Relaxed point defects in AgC2O2 (P21/c)

Each is one defect in a periodic cell, named by the atoms that it adds and removes. Nearby atoms may have rearranged, and its site needn't be the most stable one. Unless it was free, the lattice is the bulk crystal's, which may come from another functional.

Cd in place of one Ag atom (Ag23C48CdO48, charge +1), loosely relaxed in r2SCAN+rVV10:
120
Lattice="-9.8024 6.534 -0.9642 9.8024 6.534 0.9642 2.2745 6.534 -10.8275" pbc="T T T"
C -3.874 14.047 -11.241
O -3.387 15.195 -11.096
C -0.599 14.027 -10.935
O -0.125 15.176 -10.752
O -0.13 8.586 -10.693
C 2.683 7.493 -10.553
C 2.662 13.952 -10.611
O 3.174 8.636 -10.375
C -4.224 12.888 -10.432
O 3.143 15.099 -10.427
C 5.952 14.01 -10.323
C -0.864 12.8 -10.182
O 6.426 15.159 -10.141
C 2.405 12.727 -9.854
C 9.207 13.973 -9.946
C 2.414 6.284 -9.784
C 5.696 12.791 -9.557
Ag -2.037 9.89 -9.485
O -4.208 12.567 -9.201
C 8.939 12.726 -9.227
Ag 1.255 9.862 -9.094
Ag 1.175 16.394 -9.134
O -0.731 12.347 -9.008
Ag 4.53 9.995 -8.78
Ag 4.441 16.396 -8.829
O 2.546 12.272 -8.682
O 2.549 5.855 -8.598
Ag 7.675 9.925 -8.507
O 5.832 12.344 -8.381
O -4.042 9.06 -8.104
O 9.06 12.23 -8.069
O -0.701 9.107 -7.741
O -0.876 15.578 -7.714
Ag -2.511 13.217 -7.612
O 2.463 15.524 -7.425
Ag 0.381 6.633 -7.279
O 2.586 8.866 -7.336
Ag 0.64 13.207 -7.309
O 5.594 8.922 -6.997
Ag 3.881 13.153 -6.964
Cd 3.847 6.697 -6.911
C -3.904 9.54 -6.944
C -0.594 9.521 -6.552
Ag 7.093 13.191 -6.633
C -7.359 10.735 -6.526
O -4.664 11.923 -6.408
C 2.626 16.007 -6.27
C 2.662 9.415 -6.193
C -4.171 10.777 -6.216
O -1.417 5.333 -5.962
C -6.66 8.856 -6.006
C 5.835 9.43 -5.86
O -1.312 11.889 -5.946
O 2.071 5.389 -5.804
C -0.856 10.733 -5.775
C -3.378 8.927 -5.723
O 1.927 11.823 -5.718
C 9.123 9.5 -5.587
O -2.911 7.781 -5.516
C 2.383 10.68 -5.5
C -0.087 15.409 -5.365
C -0.099 8.851 -5.349
C -6.886 10.12 -5.289
O 5.172 11.838 -5.344
O 0.36 7.689 -5.189
O 0.405 14.267 -5.189
C 5.637 10.688 -5.141
C 3.159 8.835 -4.964
C -3.638 10.172 -4.991
O 3.636 7.675 -4.798
C 8.891 10.727 -4.825
O 3.603 14.245 -4.832
C 6.419 8.826 -4.662
C -0.314 3.575 -4.604
C -0.353 10.065 -4.571
O 6.893 7.68 -4.472
C 2.894 10.078 -4.252
Ag -4.812 6.422 -4.219
Ag -1.653 6.417 -3.868
C 6.196 10.078 -3.93
O -3.516 10.631 -3.822
Ag -1.529 12.959 -3.84
Ag 1.65 12.91 -3.562
Ag 1.582 6.341 -3.544
O -0.124 4.034 -3.443
O -0.223 10.495 -3.391
O 3.057 4.068 -3.166
Ag 4.948 6.358 -3.176
O 3.013 10.574 -3.101
O -6.759 7.211 -2.802
O 6.355 10.551 -2.772
O -3.548 7.326 -2.483
Ag -5.464 9.696 -2.397
O -0.293 7.235 -2.161
O -0.218 13.808 -2.114
Ag -2.168 3.149 -1.997
Ag -2.196 9.738 -2.042
O 2.993 7.264 -1.875
Ag 1.124 3.141 -1.688
Ag 1.097 9.665 -1.66
C -6.637 6.822 -1.613
O 6.32 7.307 -1.517
Ag 4.336 9.75 -1.376
C -3.41 6.865 -1.315
C -0.153 6.786 -0.989
C -0.105 13.38 -0.933
C -6.944 5.638 -0.799
O -4.163 4.492 -0.74
C 3.141 6.831 -0.699
C -3.676 5.637 -0.56
O -0.873 4.406 -0.404
C 6.427 6.834 -0.352
O -0.827 11.006 -0.359
C -0.405 5.558 -0.23
C -0.374 12.159 -0.161
O 2.41 4.461 -0.09
O 2.39 11.02 -0.006
C 2.886 5.613 0.074
O 5.675 4.448 0.159
C 6.152 5.591 0.372

Cd in place of one Ag atom (Ag23C48CdO48, charge -1), loosely relaxed in r2SCAN+rVV10:
120
Lattice="-9.8024 6.534 -0.9642 9.8024 6.534 0.9642 2.2745 6.534 -10.8275" pbc="T T T"
C -3.722 13.861 -11.289
O -3.236 15 -11.078
C -7.378 12.557 -11.032
C -0.52 13.855 -10.913
O -0.024 8.62 -10.701
O -0.099 15.022 -10.714
O 3.139 8.42 -10.612
C -3.884 12.571 -10.611
C 2.7 14.018 -10.573
C 5.165 12.017 -10.526
O 3.14 15.181 -10.404
C -0.73 12.6 -10.187
C 5.913 13.92 -10.19
O 6.365 15.089 -10.078
O -7.214 12.053 -9.884
C 9.253 14.029 -9.914
C 2.46 12.793 -9.804
Ag -2.146 9.864 -9.465
O -3.578 12.019 -9.516
C 5.681 12.743 -9.354
Ag 1.319 9.922 -9.155
C 9.023 12.797 -9.159
Ag 1.148 16.472 -9.151
O -0.569 12.137 -9.028
Ag 4.308 9.337 -8.76
Ag 4.389 16.489 -8.806
O 2.559 12.373 -8.623
Ag 7.926 9.886 -8.547
O 5.84 12.409 -8.153
O -4.178 9.082 -7.994
O 9.24 12.355 -7.998
O -1.009 8.938 -7.685
Ag -2.828 13.305 -7.741
O -0.651 15.581 -7.706
Ag 0.931 6.828 -7.371
O 2.476 15.608 -7.366
Ag 0.499 13.196 -7.258
Cd 4.013 6.965 -7.165
O 1.976 9.128 -7.184
C -7.2 9.541 -7.167
O 6.093 9.468 -7.197
Ag 3.871 13.257 -6.901
C -4.017 9.553 -6.838
C -0.795 9.451 -6.552
Ag 7.284 13.334 -6.602
O -4.743 11.943 -6.302
C 2.389 9.604 -6.092
C -4.26 10.799 -6.1
O -1.474 11.864 -6.086
O -1.33 5.389 -6.007
C 6.052 9.749 -5.973
C -6.697 8.921 -5.938
C -0.999 10.721 -5.849
O 1.899 5.404 -5.676
C -3.477 8.94 -5.617
C 9.215 9.534 -5.58
O 1.848 12.027 -5.605
C 2.351 4.253 -5.466
O -3.004 7.8 -5.393
C 2.302 10.877 -5.387
C -0.226 8.868 -5.337
C -6.956 10.154 -5.205
O 5.162 12.009 -5.243
O 0.253 7.73 -5.114
C 5.666 10.868 -5.12
O 0.264 14.266 -5.108
C 3.051 8.997 -4.931
C -3.73 10.181 -4.891
C 6.436 8.979 -4.794
C 8.943 10.779 -4.849
O 3.572 14.31 -4.76
O 3.51 7.85 -4.708
O 6.864 7.799 -4.677
C -0.375 3.613 -4.581
C -0.439 10.13 -4.628
C 9.662 8.903 -4.344
C 2.906 10.265 -4.208
Ag -4.892 6.462 -4.106
Ag -1.843 12.932 -3.991
Ag -1.574 6.434 -3.875
C 6.134 10.125 -3.945
O -3.581 10.643 -3.719
Ag 1.654 6.465 -3.544
O -0.258 10.599 -3.469
Ag 1.6 13.112 -3.508
O -0.239 4.079 -3.411
Ag 4.916 6.537 -3.223
O 2.971 4.066 -3.061
O 3.123 10.701 -3.044
O -6.833 7.306 -2.78
O 6.248 10.462 -2.734
O -3.437 7.198 -2.46
Ag -5.502 9.686 -2.286
O -0.492 13.749 -2.278
Ag -2.052 3.077 -2.058
O -0.21 7.291 -2.126
Ag -2.327 9.548 -2.081
Ag 1.082 9.633 -1.788
Ag 1.139 3.136 -1.708
C -6.627 6.77 -1.653
O 2.993 7.061 -1.721
O 6.201 7.357 -1.437
Ag 4.329 9.504 -1.414
C -3.292 6.7 -1.302
C -0.247 13.228 -1.154
C -6.833 5.494 -0.965
C -0.062 6.833 -0.956
O -3.969 4.297 -0.821
C -3.513 5.442 -0.593
O -0.969 10.839 -0.596
C 3.127 6.675 -0.525
O -0.696 4.43 -0.41
C -0.458 11.972 -0.436
C 6.383 6.887 -0.277
C -0.279 5.601 -0.205
O 2.436 10.909 -0.193
C 0.378 0.741 0.031
O 2.443 4.318 0.147
O 5.703 4.497 0.254
C 6.165 5.649 0.467

Cd in place of one Ag atom (Ag23C48CdO48, atomic moments summing to 0.6 μB), loosely relaxed in r2SCAN+rVV10:
120
Lattice="-9.8024 6.534 -0.9642 9.8024 6.534 0.9642 2.2745 6.534 -10.8275" pbc="T T T"
C -3.767 13.899 -11.284
O -3.277 15.04 -11.088
C -0.537 13.925 -10.944
C -7.365 12.704 -10.832
O -0.088 15.085 -10.756
O -0.103 8.595 -10.715
C 2.653 7.404 -10.615
C -3.966 12.637 -10.568
C 2.709 13.978 -10.591
O 3.115 8.558 -10.424
O 3.159 15.138 -10.417
C -0.772 12.69 -10.196
C 5.935 13.915 -10.224
O 6.398 15.079 -10.095
C 9.214 13.991 -9.954
C 2.443 12.76 -9.821
O -7.19 12.247 -9.661
Ag -2.162 9.911 -9.465
O -3.721 12.127 -9.435
C 5.697 12.726 -9.403
C 8.973 12.748 -9.223
Ag 1.05 9.997 -9.099
Ag 1.171 16.429 -9.129
O -0.627 12.24 -9.026
Ag 4.418 16.423 -8.822
Ag 4.414 9.404 -8.729
O 2.535 12.334 -8.639
Ag 7.87 9.9 -8.54
O 5.85 12.356 -8.21
O 9.137 12.274 -8.063
O -4.14 9.047 -8.034
O -0.928 9.017 -7.705
Ag -2.723 13.297 -7.689
O -0.696 15.586 -7.681
O 2.46 15.583 -7.393
Ag 0.545 6.698 -7.288
O 2.227 9.059 -7.342
Ag 0.56 13.235 -7.279
C -7.204 9.531 -7.2
Cd 3.966 6.803 -7.052
O 6.022 9.323 -7.141
C -3.985 9.53 -6.88
Ag 3.863 13.223 -6.926
C -0.739 9.504 -6.555
Ag 7.218 13.279 -6.602
O -4.729 11.92 -6.367
C 2.49 9.546 -6.206
C -4.239 10.776 -6.156
O -1.346 5.37 -5.959
C -6.715 8.908 -5.967
O -1.431 11.903 -6.035
C 6.008 9.681 -5.929
O 2.026 5.443 -5.762
C -0.964 10.756 -5.826
C -3.442 8.929 -5.658
O 1.833 11.936 -5.638
C 2.397 4.259 -5.522
C 9.198 9.523 -5.55
C 2.305 10.791 -5.457
O -2.955 7.794 -5.436
C -0.182 8.897 -5.347
O 5.143 11.972 -5.262
O 0.302 7.752 -5.151
C -6.942 10.163 -5.247
C 5.647 10.834 -5.111
O 0.312 14.257 -5.102
C 3.112 8.932 -5.04
O 3.613 7.785 -4.875
C -3.706 10.173 -4.933
C 8.932 10.756 -4.803
O 3.547 14.297 -4.786
C 6.423 8.951 -4.738
O 6.857 7.778 -4.596
C -0.426 10.135 -4.609
C -0.356 3.589 -4.55
C 9.683 8.885 -4.327
C 2.884 10.15 -4.269
Ag -4.901 6.492 -4.154
Ag -1.581 6.441 -3.861
C 6.128 10.126 -3.917
Ag -1.693 12.97 -3.92
O -3.57 10.635 -3.765
Ag 1.669 6.436 -3.584
Ag 1.605 12.969 -3.517
O -0.21 4.05 -3.382
O -0.283 10.586 -3.437
Ag 4.911 6.466 -3.247
O 2.996 4.092 -3.114
O 3.043 10.57 -3.092
O -6.879 7.294 -2.779
O 6.234 10.507 -2.721
O -3.476 7.248 -2.486
Ag -5.506 9.681 -2.351
O -0.196 7.258 -2.142
Ag -2.232 9.651 -2.076
O -0.352 13.787 -2.148
Ag -2.112 3.118 -2.038
O 3.019 7.092 -1.761
Ag 1.057 9.641 -1.754
Ag 1.147 3.165 -1.67
C -6.668 6.784 -1.642
O 6.264 7.317 -1.505
Ag 4.327 9.548 -1.402
C -3.33 6.765 -1.324
C -0.066 6.797 -0.97
C -0.173 13.319 -0.992
C -6.877 5.524 -0.925
O -4.039 4.377 -0.791
C -3.57 5.523 -0.587
C 3.147 6.687 -0.569
O -0.789 4.423 -0.408
O -0.864 10.932 -0.438
C 6.404 6.841 -0.342
C -0.323 5.574 -0.214
O 2.408 10.932 -0.151
C -0.392 12.077 -0.242
O 2.45 4.327 0.087
O 5.72 4.438 0.178
C 2.9 5.489 0.244
C 6.167 5.595 0.388
